Relaxed structures from a DFT study of one Mn atom on free-standing pristine monolayer h-BN, at 4% biaxial tension

They can include metastable forms and reference structures, such as a clean host or a free molecule. Learned potentials proposed many of the starting structures, and made any amorphous part.

A slab (B36MnN36, net moment 3 μB), relaxed in r2SCAN+rVV10:
73
Lattice="15.5963 0 0 -7.7981 13.5068 0 0 0 14" pbc="T T F"
N 3.907 0.74 5.931
N 6.5 0.742 5.927
N 9.094 0.742 5.927
N 11.687 0.74 5.93
B 2.614 1.492 5.945
B 5.204 1.493 5.93
B 7.797 1.493 5.928
B 10.39 1.493 5.929
B 12.98 1.492 5.945
N -0.001 3.03 5.938
N 2.6 2.993 5.945
N 5.199 2.993 5.932
N 7.797 2.993 5.929
N 10.395 2.993 5.932
N 12.994 2.993 5.944
B 3.897 3.743 5.936
B 6.497 3.743 5.93
B 9.096 3.744 5.93
B 11.697 3.743 5.935
B -1.296 3.756 5.93
B 1.294 3.756 5.931
N 3.898 5.245 5.929
N 6.497 5.244 5.93
N 9.096 5.244 5.93
N 11.695 5.245 5.929
N -1.303 5.255 5.921
N 1.301 5.255 5.921
B -2.601 5.998 5.924
B -0.001 6.001 5.921
B 2.599 5.998 5.925
B 5.197 5.993 5.929
B 7.797 5.993 5.93
B 10.397 5.993 5.928
N -2.601 7.498 5.924
N -0.001 7.501 5.922
N 2.599 7.498 5.924
N 5.197 7.494 5.927
N 7.797 7.494 5.929
N 10.396 7.494 5.927
B -3.9 8.244 5.925
B -1.301 8.248 5.923
B 1.298 8.248 5.923
B 3.897 8.244 5.925
B 6.497 8.242 5.929
B 9.097 8.242 5.929
N -3.899 9.744 5.924
N -1.3 9.748 5.923
N 1.298 9.748 5.923
N 3.896 9.744 5.923
N 6.497 9.744 5.929
N 9.097 9.744 5.929
B -5.196 10.491 5.923
B -2.599 10.496 5.924
B -0.001 10.497 5.924
B 2.596 10.496 5.923
B 5.193 10.49 5.923
B 7.797 10.489 5.936
N -5.191 11.99 5.917
N -2.597 11.996 5.924
N -0.001 11.998 5.925
N 2.595 11.996 5.924
N 5.189 11.99 5.917
N 7.797 11.995 5.944
B -6.482 12.74 5.922
B -3.892 12.746 5.924
B -1.299 12.748 5.926
B 1.296 12.748 5.926
B 3.89 12.746 5.924
B 6.48 12.739 5.922
N 1.321 0.725 5.969
N 14.273 0.725 5.969
B -0.001 1.524 6.114
Mn -0.007 0.603 8.083

A slab (B36MnN36, net moment 3 μB), relaxed in r2SCAN+rVV10:
73
Lattice="15.5963 0 0 -7.7981 13.5068 0 0 0 14" pbc="T T F"
N 1.323 0.72 5.897
N 3.905 0.735 5.867
N 6.499 0.738 5.87
N 9.095 0.738 5.87
N 11.689 0.735 5.867
N 14.271 0.72 5.897
B 2.602 1.474 5.879
B 5.2 1.487 5.871
B 7.797 1.489 5.872
B 10.394 1.487 5.871
B 12.992 1.474 5.878
N -0.001 3.022 5.942
N 2.598 2.992 5.893
N 5.198 2.99 5.876
N 7.797 2.99 5.873
N 10.396 2.99 5.876
N 12.996 2.992 5.893
B 3.9 3.741 5.882
B 6.498 3.74 5.875
B 9.096 3.741 5.875
B 11.693 3.741 5.881
B -1.313 3.761 5.88
B 1.31 3.76 5.88
N 3.899 5.243 5.876
N 6.498 5.241 5.875
N 9.096 5.241 5.875
N 11.695 5.243 5.876
N -1.305 5.253 5.868
N 1.302 5.253 5.868
B -2.607 6 5.871
B -0.001 6.001 5.868
B 2.604 6 5.87
B 5.2 5.993 5.874
B 7.797 5.992 5.875
B 10.394 5.993 5.874
N -2.602 7.495 5.87
N -0.001 7.496 5.869
N 2.6 7.495 5.87
N 5.198 7.492 5.873
N 7.797 7.492 5.875
N 10.396 7.492 5.873
B -3.902 8.244 5.871
B -1.302 8.246 5.869
B 1.3 8.246 5.869
B 3.9 8.244 5.871
B 6.498 8.243 5.874
B 9.096 8.243 5.874
N -3.899 9.741 5.87
N -1.3 9.743 5.869
N 1.298 9.743 5.869
N 3.896 9.741 5.87
N 6.496 9.741 5.875
N 9.097 9.741 5.875
B -5.198 10.49 5.871
B -2.6 10.493 5.869
B -0.001 10.494 5.869
B 2.597 10.492 5.869
B 5.196 10.49 5.871
B 7.797 10.495 5.879
N -5.193 11.986 5.869
N -2.597 11.992 5.869
N -0.001 11.993 5.869
N 2.595 11.992 5.869
N 5.19 11.986 5.869
N 7.797 11.99 5.888
B -6.491 12.738 5.88
B -3.897 12.74 5.868
B -1.3 12.743 5.869
B 1.297 12.743 5.869
B 3.894 12.74 5.868
B 6.488 12.738 5.88
B -0.001 1.458 6.086
Mn -0.005 2.372 8.133

A slab (B36MnN36, net moment 3 μB), relaxed in r2SCAN+rVV10:
73
Lattice="15.5963 0 0 -7.7981 13.5068 0 0 0 14" pbc="T T F"
N 1.296 0.75 5.281
N 3.896 0.751 5.293
N 6.495 0.75 5.3
N 9.094 0.75 5.301
N 11.694 0.75 5.3
N 14.293 0.751 5.295
B -0.006 1.502 5.289
B 2.598 1.502 5.288
B 5.196 1.501 5.299
B 7.795 1.501 5.301
B 10.394 1.501 5.301
B 12.993 1.501 5.299
N -0.004 3.001 5.295
N 2.596 3.001 5.294
N 5.196 3.002 5.299
N 7.795 3.002 5.301
N 10.394 3.002 5.301
N 12.993 3.002 5.299
B -1.304 3.752 5.299
B 1.296 3.752 5.297
B 3.897 3.752 5.299
B 6.495 3.752 5.301
B 9.094 3.752 5.302
B 11.693 3.752 5.301
N -1.303 5.253 5.3
N 1.296 5.252 5.3
N 3.896 5.253 5.3
N 6.495 5.253 5.301
N 9.094 5.253 5.301
N 11.694 5.253 5.301
B -2.603 6.003 5.301
B -0.004 6.003 5.301
B 2.596 6.003 5.301
B 5.196 6.003 5.301
B 7.795 6.003 5.302
B 10.394 6.003 5.301
N -2.603 7.504 5.301
N -0.004 7.503 5.301
N 2.596 7.503 5.301
N 5.195 7.504 5.302
N 7.795 7.504 5.301
N 10.394 7.504 5.301
B -3.903 8.254 5.301
B -1.303 8.254 5.302
B 1.296 8.254 5.302
B 3.896 8.254 5.302
B 6.495 8.254 5.301
B 9.094 8.254 5.301
N -3.903 9.755 5.3
N -1.303 9.755 5.301
N 1.296 9.755 5.302
N 3.896 9.755 5.301
N 6.495 9.755 5.3
N 9.094 9.754 5.299
B -5.202 10.504 5.299
B -2.603 10.505 5.301
B -0.003 10.505 5.302
B 2.596 10.505 5.302
B 5.195 10.505 5.301
B 7.795 10.504 5.299
N -5.202 12.006 5.294
N -2.603 12.006 5.3
N -0.004 12.006 5.301
N 2.596 12.006 5.301
N 5.196 12.006 5.3
N 7.795 12.006 5.294
B -6.502 12.754 5.288
B -3.902 12.756 5.297
B -1.303 12.756 5.301
B 1.296 12.756 5.302
B 3.896 12.756 5.301
B 6.495 12.756 5.297
Mn 1.451 0.764 8.719

A slab (B36MnN36, net moment 3 μB), relaxed in r2SCAN+rVV10:
73
Lattice="15.5963 0 0 -7.7981 13.5068 0 0 0 14" pbc="T T F"
N 1.325 0.735 5.942
N 3.908 0.749 5.869
N 11.684 0.749 5.87
N 14.266 0.74 5.898
N 6.499 0.751 5.871
N 9.092 0.751 5.871
B 2.62 1.502 5.879
B 5.206 1.503 5.872
B 7.798 1.502 5.872
B 10.391 1.502 5.872
B 12.984 1.498 5.882
N -0.007 3.033 5.898
N 2.598 3.001 5.893
N 5.198 3.003 5.877
N 7.796 3.003 5.874
N 10.393 3.003 5.876
N 12.991 3.005 5.889
B -1.304 3.764 5.882
B 1.286 3.763 5.88
B 3.899 3.755 5.883
B 6.498 3.754 5.876
B 9.096 3.753 5.875
B 11.695 3.752 5.88
N -1.306 5.264 5.87
N 1.297 5.262 5.869
N 3.897 5.254 5.877
N 6.496 5.254 5.876
N 9.095 5.254 5.876
N 11.693 5.255 5.876
B -2.604 6.007 5.872
B -0.005 6.01 5.869
B 2.596 6.007 5.872
B 5.197 6.004 5.876
B 7.796 6.003 5.876
B 10.395 6.003 5.875
N -2.603 7.507 5.871
N -0.003 7.509 5.87
N 2.597 7.507 5.871
N 5.196 7.505 5.874
N 7.795 7.504 5.876
N 10.395 7.504 5.874
B -3.901 8.253 5.872
B -1.303 8.256 5.87
B 1.296 8.257 5.87
B 3.896 8.255 5.872
B 6.496 8.254 5.876
B 9.095 8.252 5.875
N -3.9 9.753 5.871
N -1.302 9.757 5.87
N 1.296 9.757 5.87
N 3.895 9.755 5.871
N 6.496 9.755 5.877
N 9.096 9.754 5.877
B -5.198 10.497 5.871
B -2.6 10.504 5.87
B -0.003 10.506 5.87
B 2.595 10.506 5.87
B 5.193 10.505 5.872
B 7.795 10.503 5.883
N -5.193 11.998 5.869
N -2.599 12.005 5.87
N -0.003 12.007 5.87
N 2.593 12.006 5.87
N 5.189 12.003 5.869
N 7.797 12.007 5.893
B -6.49 12.737 5.879
B -3.893 12.752 5.869
B -1.299 12.757 5.87
B 1.296 12.757 5.87
B 3.89 12.757 5.869
B 6.481 12.762 5.88
B -0.03 1.518 6.089
Mn 0.768 1.049 8.131
